Trigonal Cd3Mg2Cu2As4 from first principles

Cd3Mg2Cu2As4 was derived from Ca3Mg2Cu2As4 (P-3m1; itself a constructed crystal) by replacing Ca by Cd.

Method
Structure relaxed by r2SCAN in the program VASP. Relaxed separately: PBEsol (VASP) and the machine-learned potential SevenNet-l3i5.

Computing times, on virtual CPUs of a shared Intel Xeon server
Method | k-points | One run
r2SCAN (VASP) | 9×9×2 | not given
PBEsol (VASP) | 9×9×2 | not given
SCAN (GPAW) | 9×9×2 | 2 min on 8 CPUs
HSE06 (VASP) | 5×5×1 | not given
HSE03 (VASP) | 5×5×1 | not given
SevenNet-l3i5 | n/a | under 1 s on 1 CPU
One run is the wall time to compute the 11-atom cell from scratch, at fixed geometry with those k-points, plus any analysis of its bands, orbitals and charges, which differs between methods.

A machine-learned potential finds that this structure, once disturbed, distorts and gains at least 47 meV per atom. Optical values are for the mean permittivity over polarisations, from direct transitions, broadened by 0.1 eV or more, and lack excitons, local fields and phonons. They have a k-mesh of their own (12×12×4), which can leave them a few per cent off. Free electrons have Gaussian fillings of 0.2 eV here, and an assumed damping of 0.1 eV. In tests on known metals, the reflectance of orange or red light was typically 5 points off, but up to 30 in coloured ones such as copper and gold. In tests on known crystals, the index and extinction at 193 nm were typically 0.1 off, and at times 0.6. The density of states is a broadened average over interpolated bands, and can be 20% or more from the value at the Fermi level itself.

Structure
The crystal is trigonal (P-3m1). Its primitive cell in POSCAR format:
Cd3Mg2Cu2As4
1.0
4.1862 0 0
-2.0931 3.6254 0
0 0 14.4929
Mg Cd Cu As
2 3 2 4
Direct
0.3333 0.6667 0.4332
0.6667 0.3333 0.5668
0 0 0
0 0 0.2586
0 0 0.7414
0.3333 0.6667 0.8574
0.6667 0.3333 0.1426
0.3333 0.6667 0.1263
0.6667 0.3333 0.8737
0.3333 0.6667 0.6256
0.6667 0.3333 0.3744

Properties
Property | r2SCAN | PBEsol | SevenNet-l3i5
Formation energy (eV/atom) | −0.199 | −0.098 | −0.147
Volume per atom (Å³) | 20.00 | 19.56 | 20.54
Reflectance at 589 nm (%) | 47.1 | 53.3 | n/a
Refractive index at 589 nm | 3.84 | 3.77 | n/a
Extinction coefficient at 193 nm | 2.22 | 2.21 | n/a
Density of states within 0.4 eV of E_F (states/eV per atom) | 0.16 | 0.20 | n/a

It has no band gap in r2SCAN, and the states at the Fermi level are mainly Cd s, As p and Cu d.

Stability
At 0 K, SevenNet-l3i5 finds a vibration that is very soft or unstable.